Relaxed point defects in SrLaInS3Se (Pmc21)

Each is one defect in a periodic cell, named by the atoms that it adds and removes. Nearby atoms may have rearranged, and its site needn't be the most stable one. Unless it was free, the lattice is the bulk crystal's, which may come from another functional.

In in place of one Se atom (In13La12S36Se11Sr12, charge +5), loosely relaxed in r2SCAN+rVV10:
84
Lattice="0 0 11.6082 12.2076 0 0 0 14.7131 0" pbc="T T T"
S 0.045 14.128 0.079
S 4.085 14.133 0.083
S 8.193 14.152 0.184
In 8.128 9.369 0.592
S 0.028 5.101 0.737
In 4.098 9.375 0.667
In 12.2 9.379 0.693
S 4.086 5.043 0.83
S 8.123 5.069 0.811
La 0.006 2.234 1.222
La 4.093 2.199 1.257
La 8.159 2.234 1.335
Se 2.061 11.173 1.59
Se 6.129 11.165 1.567
Se 10.179 11.173 1.579
La 2.018 6.154 2.459
La 10.128 6.26 2.457
La 6.115 6.162 2.559
S 2.036 0.814 2.866
S 6.089 0.845 2.859
S 10.253 0.848 2.905
S 8.095 8.24 2.886
Sr 4.186 13.223 2.915
Sr 12.167 13.226 2.891
S 4.028 8.139 2.97
S 0.024 8.172 2.979
Sr 8.187 13.379 3.133
Se 11.659 3.986 3.732
Se 4.029 3.841 4.085
Se 7.937 3.916 4.084
Sr 2.031 9.642 4.472
Sr 6.089 9.633 4.506
Sr 10.151 9.677 4.492
In 1.648 3.456 4.929
In 10.004 2.192 5.041
In 6.237 1.955 5.137
S 6.112 12.45 5.094
S 1.996 12.546 5.104
S 10.344 12.529 5.144
In 2.218 0.296 5.279
S 6.159 6.848 5.527
S 9.928 6.881 5.468
S 1.844 5.919 5.673
S 8.237 0.685 6.045
S 4.367 0.587 6.249
S 0.534 1.7 6.293
In 8.054 5.389 6.473
In 4.353 5.485 6.459
In 11.712 5.747 6.619
S 0.049 9.542 6.633
S 3.981 9.623 6.626
S 8.126 9.728 6.659
La 8.193 12.535 7.03
La 12.201 12.293 7.225
La 4.182 12.429 7.165
Se 5.994 3.566 7.397
Se 10.165 3.668 7.352
La 6.101 8.734 8.508
La 2.044 8.811 8.632
La 10.121 8.768 8.557
S 2.039 13.781 8.576
S 10.219 13.79 8.643
S 4.023 6.622 8.679
S 8.121 6.655 8.711
S 6.196 13.75 8.71
S 12.192 6.702 8.831
Sr 8.164 1.272 9.043
Sr 4.162 1.169 9.129
Sr 12.197 1.171 9.179
Se 4.069 10.82 9.896
Se 8.154 10.821 9.897
Se 12.205 10.8 9.924
Sr 2.057 5.213 10.311
Sr 6.098 5.152 10.275
Sr 10.137 5.16 10.284
S 2.078 2.381 10.787
S 10.17 2.335 10.931
S 6.15 2.321 10.952
In 2.076 12.733 10.955
In 6.189 12.776 11.04
In 10.17 12.766 11.003
S 6.079 7.96 11.437
S 2.048 7.978 11.498
S 10.184 7.968 11.465

In in place of one Se atom (In13La12S36Se11Sr12, charge -1), loosely relaxed in r2SCAN+rVV10:
84
Lattice="0 0 11.6082 12.2076 0 0 0 14.7131 0" pbc="T T T"
S 0 14.138 0.084
S 4.071 14.138 0.083
S 8.14 14.118 0.141
In 4.085 9.364 0.625
In 8.139 9.357 0.64
In 12.193 9.364 0.624
S 8.141 5.047 0.808
S 0.033 5.092 0.782
S 4.039 5.095 0.783
La 0.001 2.247 1.237
La 4.068 2.248 1.234
La 8.137 2.216 1.307
Se 2.037 11.203 1.582
Se 6.1 11.182 1.579
Se 10.177 11.182 1.582
La 6.098 6.013 2.642
La 10.185 6.018 2.636
La 2.035 6.007 2.733
S 2.036 0.805 2.756
S 6.082 0.855 2.815
S 10.193 0.857 2.815
S 4.075 8.135 2.876
S 8.139 8.125 2.908
S 12.206 8.138 2.875
Sr 4.085 13.342 3.064
Sr 12.188 13.344 3.068
Sr 8.138 13.393 3.111
Se 4.289 3.869 3.872
Se 11.992 3.871 3.875
Se 8.143 3.914 4.055
Sr 2.037 9.544 4.471
Sr 6.108 9.521 4.497
Sr 10.174 9.525 4.495
S 6.105 12.354 5.042
S 10.163 12.356 5.046
In 6.088 2.024 5.136
In 10.188 2.024 5.136
S 2.034 12.406 5.067
In 2.035 1.545 5.155
S 2.033 6.773 5.479
S 6.162 6.727 5.634
S 10.121 6.733 5.635
S 8.136 0.613 5.88
S 4.2 0.476 5.991
S 12.078 0.473 5.984
In 2.034 3.878 6.53
In 8.143 5.266 6.488
In 4.254 5.438 6.595
In 12.029 5.45 6.594
S 4.082 9.648 6.622
S 12.198 9.647 6.623
S 8.141 9.679 6.636
La 8.134 12.51 7.008
La 12.192 12.467 7.05
La 4.08 12.466 7.051
Se 6.226 3.465 7.497
Se 10.06 3.459 7.494
La 2.037 8.745 8.489
La 6.124 8.746 8.518
La 10.154 8.741 8.515
S 2.033 13.806 8.631
S 8.139 6.625 8.714
S 6.129 13.772 8.654
S 10.144 13.773 8.652
S 4.101 6.758 8.824
S 12.18 6.761 8.829
Sr 8.137 1.316 8.914
Sr 4.153 1.23 8.96
Sr 12.124 1.231 8.96
Se 0.001 10.831 9.863
Se 4.073 10.832 9.861
Se 8.148 10.809 9.877
Sr 6.108 5.158 10.283
Sr 10.172 5.159 10.28
Sr 2.036 5.274 10.292
S 2.034 2.407 10.666
S 6.121 2.309 10.91
S 10.155 2.309 10.909
In 2.036 12.746 10.967
In 10.163 12.75 10.987
In 6.117 12.751 10.988
S 2.038 8.037 11.41
S 6.127 7.977 11.428
S 10.152 7.976 11.434

In in place of one Se atom (In13La12S36Se11Sr12, charge -3), relaxed in r2SCAN+rVV10:
84
Lattice="0 0 11.6082 12.2076 0 0 0 14.7131 0" pbc="T T T"
S 4.075 14.136 0.123
S 8.138 14.118 0.142
S 12.194 14.136 0.121
In 4.091 9.366 0.597
In 8.139 9.371 0.626
In 12.187 9.369 0.6
S 0.024 5.123 0.771
S 4.048 5.123 0.77
S 8.139 5.072 0.769
La 8.137 2.244 1.299
La 4.076 2.263 1.271
La 12.198 2.265 1.273
Se 2.034 11.221 1.588
Se 6.106 11.188 1.577
Se 10.171 11.189 1.581
La 6.103 6.008 2.634
La 10.178 6.015 2.631
La 2.034 6.048 2.692
S 2.035 0.865 2.82
S 6.116 0.854 2.824
S 10.159 0.858 2.828
S 8.138 8.13 2.891
S 4.082 8.157 2.857
S 12.199 8.16 2.86
Sr 4.08 13.412 3.119
Sr 8.137 13.391 3.113
Sr 12.192 13.414 3.122
Se 4.339 3.878 3.833
Se 11.929 3.879 3.83
Se 8.134 3.925 4.025
Sr 2.039 9.616 4.43
Sr 6.11 9.494 4.504
Sr 10.17 9.498 4.502
S 6.119 12.332 5.041
S 10.15 12.338 5.048
S 2.033 12.433 5.076
In 2.037 1.864 5.177
In 6.087 2.005 5.169
In 10.194 1.999 5.174
S 2.036 6.916 5.42
S 6.096 6.692 5.635
S 10.181 6.693 5.629
S 4.186 0.481 5.949
S 12.098 0.476 5.948
S 8.135 0.575 5.875
In 0.069 5.36 6.405
In 3.999 5.355 6.411
In 8.14 5.278 6.458
S 4.081 9.694 6.607
S 8.139 9.669 6.625
S 12.198 9.695 6.606
La 4.081 12.515 7.047
La 8.13 12.507 7.027
La 12.194 12.515 7.048
In 2.03 3.58 7.319
Se 6.236 3.445 7.485
Se 10.037 3.442 7.482
La 2.036 8.71 8.454
La 6.099 8.697 8.477
La 10.179 8.701 8.478
S 8.141 6.62 8.703
S 2.036 13.808 8.658
S 6.116 13.805 8.66
S 10.155 13.804 8.653
S 4.073 6.758 8.782
S 12.205 6.762 8.783
Sr 8.136 1.342 8.896
Sr 4.088 1.311 8.95
Sr 12.186 1.303 8.955
Se 0.002 10.831 9.861
Se 4.078 10.832 9.857
Se 8.153 10.818 9.851
Sr 6.082 5.158 10.235
Sr 10.198 5.162 10.235
Sr 2.033 5.211 10.288
S 2.033 2.34 10.911
S 6.114 2.316 10.908
S 10.162 2.32 10.906
In 2.032 12.773 10.987
In 6.106 12.762 10.984
In 10.163 12.755 10.979
S 2.037 8.035 11.416
S 6.135 7.982 11.4
S 10.143 7.985 11.406

In in place of one Se atom (In13La12S36Se11Sr12, charge +2, atomic moments summing to 0.6 μB), loosely relaxed in r2SCAN+rVV10:
84
Lattice="0 0 11.6082 12.2076 0 0 0 14.7131 0" pbc="T T T"
S 0.005 14.139 0.07
S 4.075 14.139 0.069
S 8.14 14.146 0.174
In 8.144 9.334 0.587
In 4.087 9.363 0.629
In 12.202 9.36 0.629
S 0.012 5.073 0.813
S 4.072 5.061 0.827
S 8.142 5.071 0.827
La 0.005 2.237 1.266
La 4.06 2.236 1.272
La 8.137 2.242 1.31
Se 2.039 11.178 1.583
Se 6.113 11.17 1.561
Se 10.172 11.17 1.565
La 2.038 6.075 2.643
La 6.115 6.099 2.62
La 10.181 6.091 2.627
S 2.04 0.753 2.757
S 6.057 0.914 2.876
S 10.205 0.895 2.865
S 0.013 8.158 2.917
S 4.072 8.16 2.913
S 8.151 8.172 2.875
Sr 4.133 13.262 2.941
Sr 12.147 13.267 2.947
Sr 8.139 13.415 3.126
Se 12.108 3.921 3.963
Se 8.105 3.931 4.081
Se 4.056 4.012 4.074
Sr 2.046 9.615 4.477
Sr 6.13 9.621 4.461
Sr 10.171 9.592 4.487
In 6.157 2.066 5.146
In 10.109 2.063 5.131
S 6.091 12.429 5.058
S 10.192 12.422 5.06
S 2.038 12.611 5.085
In 2.057 0.647 5.227
S 2.075 6.709 5.588
S 10.111 6.809 5.597
S 6.28 6.887 5.563
In 1.829 3.493 5.95
S 8.132 0.663 5.963
S 4.297 0.558 6.167
S 12.001 0.582 6.163
In 4.312 5.653 6.336
In 8.149 5.347 6.494
In 12.029 5.545 6.525
S 0.03 9.665 6.612
S 4.067 9.662 6.602
S 8.146 9.712 6.64
La 8.14 12.522 7.023
La 4.138 12.461 7.121
La 12.148 12.467 7.121
Se 5.976 3.638 7.373
Se 10.109 3.578 7.424
La 6.121 8.736 8.49
La 10.162 8.745 8.498
La 2.043 8.75 8.502
S 2.039 13.808 8.616
S 4.063 6.615 8.679
S 8.138 6.639 8.723
S 6.156 13.784 8.687
S 10.125 13.784 8.688
S 0.002 6.68 8.779
Sr 8.139 1.332 8.955
Sr 4.136 1.208 9.068
Sr 12.141 1.206 9.077
Se 0.024 10.813 9.869
Se 4.063 10.809 9.862
Se 8.143 10.796 9.88
Sr 2.043 5.247 10.335
Sr 6.105 5.164 10.288
Sr 10.168 5.166 10.297
S 2.041 2.39 10.768
S 6.117 2.328 10.925
S 10.156 2.326 10.932
In 2.038 12.729 10.956
In 6.147 12.756 11.001
In 10.141 12.757 11.007
S 2.049 7.998 11.436
S 6.094 7.955 11.417
S 10.189 7.962 11.424

In in place of one Se atom (In13La12S36Se11Sr12, charge +4, atomic moments summing to 0.6 μB), loosely relaxed in r2SCAN+rVV10:
84
Lattice="0 0 11.6082 12.2076 0 0 0 14.7131 0" pbc="T T T"
S 0.011 14.139 0.093
S 4.063 14.138 0.092
S 8.139 14.153 0.179
In 8.139 9.353 0.594
In 4.081 9.376 0.663
In 12.192 9.375 0.663
S 4.083 5.071 0.798
S 8.137 5.075 0.816
S 12.19 5.069 0.797
La 0 2.226 1.244
La 4.065 2.228 1.242
La 8.139 2.25 1.321
Se 2.031 11.177 1.594
Se 6.109 11.173 1.573
Se 10.163 11.173 1.573
La 2.032 6.104 2.524
La 6.129 6.16 2.565
La 10.148 6.157 2.566
S 2.035 0.785 2.805
S 6.066 0.89 2.862
S 10.211 0.889 2.865
S 8.139 8.214 2.882
Sr 4.141 13.253 2.938
Sr 12.132 13.253 2.939
S 0.022 8.148 2.953
S 4.046 8.147 2.953
Sr 8.137 13.394 3.119
Se 4.185 3.968 3.943
Se 12.1 3.968 3.938
Se 8.142 3.931 4.1
Sr 2.036 9.615 4.49
Sr 6.108 9.654 4.481
Sr 10.169 9.654 4.481
In 6.185 2.021 5.115
In 10.083 2.02 5.118
S 6.066 12.478 5.095
S 10.205 12.475 5.094
S 2.032 12.553 5.062
In 2.031 0.443 5.236
In 2.038 3.567 5.367
S 6.27 6.89 5.517
S 10.015 6.89 5.519
S 2.039 6.276 5.641
S 8.134 0.695 6.052
S 4.211 0.672 6.212
S 12.057 0.664 6.208
In 8.143 5.363 6.469
In 4.427 5.659 6.487
In 11.86 5.66 6.487
S 0.044 9.629 6.629
S 4.026 9.628 6.629
S 8.138 9.723 6.652
La 8.138 12.527 7.035
La 12.159 12.448 7.133
La 4.113 12.45 7.134
Se 5.993 3.618 7.343
Se 10.3 3.619 7.342
La 6.124 8.757 8.526
La 10.152 8.756 8.523
La 2.033 8.816 8.594
S 2.032 13.787 8.624
S 8.137 6.634 8.7
S 0.013 6.657 8.744
S 4.052 6.657 8.743
S 6.139 13.762 8.691
S 10.136 13.761 8.692
Sr 8.138 1.262 9.04
Sr 4.128 1.174 9.129
Sr 12.145 1.176 9.126
Se 4.074 10.816 9.895
Se 8.138 10.801 9.896
Se 12.203 10.817 9.897
Sr 2.032 5.236 10.331
Sr 6.114 5.166 10.28
Sr 10.158 5.164 10.279
S 2.033 2.397 10.763
S 6.129 2.336 10.929
S 10.148 2.336 10.928
In 2.037 12.729 10.971
In 6.142 12.761 11.023
In 10.143 12.764 11.024
S 2.036 7.979 11.481
S 6.084 7.958 11.453
S 10.193 7.956 11.451

In in place of one Se atom (In13La12S36Se11Sr12, charge -2, atomic moments summing to 0.5 μB), loosely relaxed in r2SCAN+rVV10:
84
Lattice="0 0 11.6082 12.2076 0 0 0 14.7131 0" pbc="T T T"
S 4.069 14.143 0.11
S 8.138 14.121 0.142
S 12.2 14.143 0.111
In 4.084 9.37 0.613
In 8.139 9.367 0.634
In 12.194 9.373 0.615
S 0.029 5.109 0.776
S 4.043 5.111 0.776
S 8.139 5.062 0.779
La 8.137 2.236 1.294
La 4.068 2.263 1.254
La 12.206 2.261 1.255
Se 2.036 11.216 1.587
Se 6.102 11.186 1.579
Se 10.174 11.187 1.583
La 6.103 6.009 2.636
La 10.177 6.015 2.632
La 2.036 6.019 2.719
S 2.035 0.855 2.8
S 6.098 0.869 2.816
S 10.176 0.87 2.818
S 4.075 8.14 2.872
S 8.137 8.126 2.899
S 12.205 8.142 2.871
Sr 4.082 13.392 3.104
Sr 8.136 13.4 3.115
Sr 12.191 13.393 3.107
Se 4.296 3.888 3.87
Se 11.976 3.888 3.87
Se 8.137 3.922 4.034
Sr 6.108 9.509 4.501
Sr 10.172 9.511 4.499
Sr 2.037 9.591 4.451
S 6.117 12.343 5.042
S 10.153 12.346 5.047
S 2.033 12.424 5.073
In 2.037 1.765 5.171
In 6.088 2.003 5.156
In 10.189 1.999 5.159
S 2.036 6.867 5.478
S 6.113 6.705 5.636
S 10.164 6.706 5.635
S 4.189 0.471 5.944
S 12.093 0.47 5.94
S 8.135 0.585 5.87
In 12.194 5.411 6.45
In 8.139 5.27 6.471
In 4.084 5.405 6.452
S 4.08 9.675 6.614
S 8.14 9.67 6.629
S 12.197 9.678 6.613
La 4.081 12.495 7.048
La 8.133 12.506 7.023
La 12.192 12.498 7.047
In 2.034 3.663 7.141
Se 6.226 3.457 7.473
Se 10.051 3.455 7.469
La 2.035 8.732 8.475
La 6.109 8.724 8.497
La 10.17 8.723 8.494
S 2.035 13.811 8.643
S 8.14 6.622 8.706
S 6.118 13.797 8.66
S 10.153 13.796 8.656
S 4.086 6.762 8.783
S 12.192 6.763 8.787
Sr 4.111 1.287 8.932
Sr 8.137 1.336 8.895
Sr 12.162 1.282 8.936
Se 0.003 10.836 9.863
Se 4.075 10.837 9.861
Se 8.151 10.818 9.864
Sr 6.088 5.162 10.25
Sr 2.035 5.248 10.282
Sr 10.19 5.164 10.251
S 2.033 2.374 10.8
S 6.111 2.314 10.903
S 10.163 2.315 10.902
In 2.031 12.768 10.98
In 6.107 12.762 10.988
In 10.164 12.756 10.984
S 2.037 8.03 11.422
S 6.128 7.983 11.416
S 10.151 7.984 11.422

In in place of one Sr atom (In13La12S36Se12Sr11, charge +1), relaxed in r2SCAN+rVV10:
84
Lattice="0 0 11.6082 12.2076 0 0 0 14.7131 0" pbc="T T T"
S 8.136 14.118 0.118
S 0.055 14.174 0.104
S 4.01 14.179 0.102
In 4.107 9.387 0.631
In 8.14 9.366 0.591
In 12.17 9.388 0.632
S 0.093 5.119 0.774
S 3.98 5.12 0.772
S 8.137 5.053 0.807
La 0 2.261 1.215
La 4.068 2.265 1.219
La 8.139 2.22 1.251
Se 2.036 11.145 1.545
Se 6.099 11.195 1.546
Se 10.177 11.194 1.548
La 10.17 6.046 2.649
La 2.035 6.018 2.731
La 6.108 6.047 2.653
S 2.035 0.898 2.772
S 6.088 0.902 2.808
S 10.19 0.901 2.809
S 4.07 8.129 2.888
S 8.139 8.134 2.888
S 12.204 8.129 2.887
Sr 4.076 13.379 3.094
Sr 8.136 13.391 3.114
Sr 12.2 13.378 3.097
Se 12.128 3.931 3.946
Se 4.144 3.931 3.951
Se 8.136 3.936 4.045
Sr 2.032 9.54 4.494
Sr 6.103 9.53 4.507
Sr 10.175 9.531 4.51
In 2.034 1.841 5.117
In 6.114 1.949 5.142
In 10.165 1.95 5.141
S 2.035 12.385 5.062
S 6.106 12.369 5.076
S 10.168 12.372 5.075
S 2.034 6.725 5.614
S 6.068 6.731 5.674
S 10.214 6.73 5.67
S 4.095 0.546 5.88
S 12.18 0.543 5.881
S 8.14 0.576 5.904
In 0.027 5.281 6.409
In 4.043 5.284 6.409
In 8.141 5.343 6.418
S 4.064 9.619 6.648
S 8.137 9.618 6.647
S 0.002 9.617 6.652
La 0.001 12.478 7.06
La 4.068 12.48 7.061
La 8.139 12.468 7.071
Se 2.036 3.462 7.172
Se 6.103 3.514 7.36
Se 10.179 3.514 7.36
La 6.098 8.644 8.489
La 10.176 8.642 8.489
La 2.035 8.668 8.484
S 6.096 13.826 8.643
S 10.182 13.828 8.643
S 2.034 13.851 8.635
S 8.138 6.554 8.711
Sr 0.008 1.391 8.843
Sr 4.062 1.389 8.843
S 0.171 6.413 8.783
S 3.899 6.416 8.78
Sr 8.137 1.327 8.891
Se 8.145 10.745 9.826
Se 0.003 10.792 9.854
Se 4.073 10.793 9.853
Sr 6.075 5.128 10.278
Sr 10.201 5.127 10.281
In 2.036 5.444 10.548
S 2.036 2.81 10.666
S 6.097 2.304 10.873
S 10.179 2.303 10.87
In 2.034 12.73 10.941
In 6.068 12.807 10.974
In 10.202 12.804 10.972
S 6.097 7.945 11.421
S 10.184 7.945 11.422
S 2.036 7.954 11.406

In in place of one La atom (In13La11S36Se12Sr12, charge -2), relaxed in r2SCAN+rVV10:
84
Lattice="0 0 11.6082 12.2076 0 0 0 14.7131 0" pbc="T T T"
S 2.033 7.895 0.033
S 8.137 14.065 0.091
S 0.009 14.158 0.137
S 4.061 14.16 0.14
In 4.067 9.359 0.649
In 8.137 9.372 0.611
In 12.206 9.36 0.652
S 8.139 5.031 0.801
S 4.083 5.06 0.783
S 12.193 5.058 0.783
La 0.002 2.228 1.235
La 4.066 2.231 1.238
La 8.137 2.192 1.232
Se 2.031 11.196 1.602
Se 6.132 11.168 1.636
Se 10.141 11.167 1.639
La 6.098 6.028 2.645
La 10.18 6.028 2.645
La 2.034 6.074 2.598
S 2.035 0.883 2.824
S 6.1 0.871 2.807
S 10.176 0.872 2.806
S 4.088 8.138 2.937
S 8.137 8.097 2.873
S 12.186 8.136 2.939
Sr -0.001 13.36 3.095
Sr 4.067 13.36 3.097
Sr 8.139 13.365 3.086
Se 4.088 3.876 4.015
Se 8.138 3.882 4.008
Se 12.178 3.876 4.017
Sr 6.14 9.582 4.474
Sr 10.137 9.581 4.472
Sr 2.034 9.476 4.667
In 6.097 1.948 5.134
In 10.179 1.949 5.134
In 2.036 1.958 5.145
S 2.033 12.371 5.075
S 6.12 12.442 5.068
S 10.158 12.443 5.073
S 2.034 6.641 5.491
S 6.122 6.714 5.548
S 10.154 6.716 5.551
S 0.004 0.582 5.909
S 4.064 0.58 5.908
S 8.139 0.594 5.892
In 8.137 5.346 6.4
In 4.072 5.363 6.405
In 12.201 5.362 6.404
S 4.208 9.709 6.596
S 8.139 9.652 6.633
S 12.068 9.71 6.6
La 4.074 12.467 7.061
La 8.137 12.492 7.062
La 12.204 12.469 7.065
Se 6.112 3.516 7.344
Se 10.158 3.514 7.348
Se 2.034 3.507 7.351
La 6.05 8.689 8.466
La 10.221 8.687 8.466
S 4.128 6.534 8.649
S 12.146 6.533 8.65
In 2.028 8.774 8.646
S 6.105 13.856 8.615
S 10.169 13.856 8.616
S 8.134 6.598 8.664
S 2.037 13.827 8.655
Sr 0.003 1.343 8.886
Sr 4.065 1.343 8.886
Sr 8.138 1.337 8.867
Se 8.14 10.776 9.841
Se 4.201 10.925 9.961
Se 12.078 10.924 9.96
Sr 2.034 5.253 10.222
Sr 6.116 5.154 10.261
Sr 10.158 5.157 10.26
S 2.035 2.37 10.848
S 6.109 2.305 10.856
S 10.165 2.307 10.856
In 6.06 12.716 10.955
In 10.217 12.714 10.955
In 2.037 12.758 10.989
S 6.097 7.961 11.425
S 10.18 7.961 11.428

In in place of one La atom (In13La11S36Se12Sr12, charge -1, atomic moments summing to 0.7 μB), relaxed in r2SCAN+rVV10:
84
Lattice="0 0 11.6082 12.2076 0 0 0 14.7131 0" pbc="T T T"
S 0.001 14.141 0.143
S 4.066 14.142 0.145
S 8.137 14.078 0.105
In 4.076 9.387 0.637
In 8.138 9.374 0.624
In 12.198 9.387 0.636
S 8.136 5.049 0.786
S 4.074 5.054 0.779
S 12.203 5.055 0.78
La 0.001 2.217 1.24
La 4.067 2.217 1.244
La 8.138 2.203 1.233
Se 2.032 11.187 1.592
Se 6.119 11.17 1.624
Se 10.154 11.169 1.625
La 2.034 6.032 2.609
La 6.102 6.033 2.637
La 10.174 6.029 2.637
S 2.034 0.879 2.829
S 6.107 0.87 2.816
S 10.171 0.869 2.816
S 0.005 8.126 2.893
S 4.059 8.127 2.894
S 8.137 8.114 2.885
Sr 0.001 13.364 3.108
Sr 4.067 13.365 3.11
Sr 8.137 13.361 3.099
Se 4.089 3.875 4.008
Se 8.134 3.897 4.012
Se 12.174 3.874 4.008
Sr 6.102 9.552 4.499
Sr 10.172 9.555 4.497
Sr 2.032 9.49 4.619
In 6.095 1.959 5.138
In 10.181 1.961 5.136
S 2.035 12.378 5.082
S 6.107 12.411 5.084
S 10.17 12.414 5.084
In 2.038 1.944 5.15
S 2.033 6.649 5.47
S 6.106 6.719 5.555
S 10.171 6.721 5.556
S 4.071 0.583 5.919
S 8.138 0.608 5.914
S 12.206 0.587 5.918
In 0.006 5.364 6.391
In 4.06 5.365 6.391
In 8.138 5.356 6.397
S 8.136 9.654 6.638
S 4.11 9.663 6.655
S 12.161 9.664 6.655
La 0.007 12.465 7.072
La 4.064 12.465 7.073
La 8.139 12.495 7.064
Se 2.035 3.527 7.349
Se 6.096 3.548 7.356
Se 10.176 3.548 7.358
La 6.064 8.719 8.491
La 10.21 8.717 8.489
S 0.024 6.607 8.646
S 4.042 6.607 8.646
S 2.035 13.828 8.648
S 6.106 13.84 8.628
S 10.172 13.84 8.63
S 8.135 6.612 8.665
In 2.032 8.608 8.668
Sr 0.001 1.334 8.89
Sr 4.068 1.332 8.89
Sr 8.137 1.336 8.886
Se 8.141 10.79 9.852
Se 4.144 10.894 9.934
Se 12.138 10.888 9.929
Sr 2.034 5.191 10.24
Sr 6.097 5.172 10.249
Sr 10.176 5.173 10.251
S 2.036 2.339 10.855
S 6.102 2.32 10.858
S 10.172 2.319 10.856
In 6.069 12.725 10.963
In 10.207 12.722 10.961
In 2.035 12.763 10.983
S 2.035 7.99 11.427
S 6.101 7.967 11.421
S 10.176 7.967 11.422
